Relaxed structures: Fm-3m BaF2(111) on P-3m1 SnSe2(0001)

3 cells of BaF2(111) on 4 of SnSe2(0001), with [11-2] along [11-20]; the film is strained by +1.7% and +1.7% in the plane and −1.3% along its normal. The learned potential PET-MAD placed the film on the substrate, for up to three pairs of terminations. DFT then relaxed up to 6 Å on each side of the interface, with the rest of the substrate held and the rest of the film rigid, and the same atoms of each slab alone.

The interface (18 Ba, 36 F, 32 Se and 16 Sn atoms), relaxed in r2SCAN+rVV10:
102
Lattice="7.669 0 0 -3.8345 6.6416 0 0 0 57.6" pbc="T T F"
Se 1.925 1.112 6.992
Se 5.759 1.112 6.992
Se 0.008 4.433 6.992
Se 3.842 4.433 6.992
Sn 0.008 0.003 8.56
Sn 3.842 0.003 8.56
Sn -1.909 3.324 8.56
Sn 1.925 3.324 8.56
Se 0.005 2.217 10.133
Se 3.839 2.217 10.133
Se -1.912 5.537 10.133
Se 1.922 5.537 10.133
Se 1.917 1.107 13.166
Se 5.752 1.107 13.166
Se 0 4.428 13.166
Se 3.835 4.428 13.166
Sn 0 0 14.742
Sn 3.834 0 14.742
Sn -1.917 3.321 14.742
Sn 1.917 3.321 14.742
Se 0 2.214 16.318
Se 3.835 2.214 16.318
Se -1.917 5.535 16.318
Se 1.917 5.535 16.318
Se 1.917 1.107 19.387
Se 5.752 1.107 19.387
Se 0 4.428 19.387
Se 3.835 4.428 19.387
Sn 0 0 20.962
Sn 3.834 0 20.962
Sn -1.917 3.321 20.962
Sn 1.917 3.321 20.962
Se 0 2.214 22.538
Se 3.835 2.214 22.538
Se -1.917 5.535 22.538
Se 1.917 5.535 22.538
Se 1.91 1.112 25.593
Se 5.737 1.114 25.589
Se 0.024 4.417 25.586
Se 3.84 4.46 25.59
Sn -1.919 3.332 27.15
Sn -0.006 0.016 27.178
Sn 1.932 3.332 27.169
Sn -0.004 6.64 27.153
Se -0.011 2.213 28.73
Se 3.814 2.244 28.73
Se -1.882 5.53 28.73
Se 1.921 5.554 28.753
F 0.876 3.723 31.512
F 4.734 1.486 31.565
F -2.992 5.946 31.564
Ba -0.405 1.506 32.309
Ba 3.424 3.721 32.287
Ba -0.4 5.929 32.287
F 2.159 1.509 33.149
F -1.683 3.728 33.149
F 2.144 5.92 33.162
F -0.403 1.509 34.918
F 3.431 3.719 34.9
F -0.405 5.934 34.9
Ba 2.155 1.507 35.78
Ba -1.684 3.723 35.78
Ba 2.151 5.933 35.782
F 4.709 1.507 36.635
F 0.874 3.721 36.635
F -2.96 5.935 36.635
F 2.153 1.509 38.43
F -1.681 3.723 38.43
F 2.153 5.936 38.43
Ba 4.709 1.508 39.287
Ba 0.875 3.722 39.287
Ba -2.96 5.936 39.287
F -0.404 1.507 40.143
F 3.43 3.721 40.143
F -0.404 5.935 40.143
F 4.71 1.509 41.938
F 0.875 3.723 41.938
F -2.959 5.936 41.938
Ba -0.403 1.508 42.795
Ba 3.431 3.722 42.795
Ba -0.403 5.936 42.795
F 2.152 1.507 43.651
F -1.682 3.721 43.651
F 2.152 5.935 43.651
F -0.403 1.509 45.446
F 3.431 3.723 45.446
F -0.403 5.936 45.446
Ba 2.148 1.508 46.314
Ba -1.687 3.722 46.314
Ba 2.148 5.936 46.314
F 4.709 1.508 47.188
F 0.875 3.722 47.188
F -2.96 5.936 47.188
F 2.154 1.503 48.944
F -1.681 3.717 48.944
F 2.154 5.931 48.944
Ba 4.707 1.501 49.812
Ba 0.872 3.715 49.812
Ba -2.962 5.928 49.812
F -0.402 1.503 50.586
F 3.432 3.717 50.586
F -0.402 5.931 50.586

The strained slab of Fm-3m BaF2(111) alone (18 Ba and 36 F atoms), relaxed in r2SCAN+rVV10:
54
Lattice="7.669 0 0 -3.8345 6.6416 0 0 0 33.6" pbc="T T F"
F 4.712 1.514 7.263
F 0.88 3.728 7.26
F -2.957 5.942 7.257
Ba -0.403 1.513 8.032
Ba 3.432 3.726 8.03
Ba -0.402 5.94 8.031
F 2.156 1.51 8.899
F -1.679 3.724 8.897
F 2.154 5.939 8.899
F -0.401 1.514 10.651
F 3.435 3.727 10.651
F -0.4 5.94 10.651
Ba 2.155 1.509 11.526
Ba -1.679 3.724 11.526
Ba 2.155 5.938 11.526
F 4.713 1.511 12.392
F 0.878 3.725 12.392
F -2.956 5.939 12.392
F 2.158 1.513 14.187
F -1.677 3.727 14.187
F 2.157 5.941 14.187
Ba 4.713 1.513 15.044
Ba 0.879 3.727 15.044
Ba -2.955 5.94 15.044
F -0.4 1.511 15.9
F 3.435 3.725 15.9
F -0.4 5.939 15.9
F 4.714 1.513 17.695
F 0.879 3.727 17.695
F -2.955 5.941 17.695
Ba -0.399 1.513 18.552
Ba 3.435 3.727 18.552
Ba -0.399 5.94 18.552
F 2.156 1.511 19.408
F -1.678 3.725 19.408
F 2.156 5.939 19.408
F -0.399 1.513 21.203
F 3.436 3.727 21.203
F -0.399 5.941 21.203
Ba 2.152 1.512 22.071
Ba -1.683 3.726 22.071
Ba 2.152 5.94 22.071
F 4.713 1.512 22.946
F 0.879 3.726 22.946
F -2.956 5.94 22.946
F 2.158 1.508 24.701
F -1.677 3.722 24.701
F 2.158 5.936 24.701
Ba 4.711 1.505 25.569
Ba 0.876 3.719 25.569
Ba -2.958 5.933 25.569
F -0.398 1.507 26.343
F 3.437 3.721 26.343
F -0.398 5.935 26.343
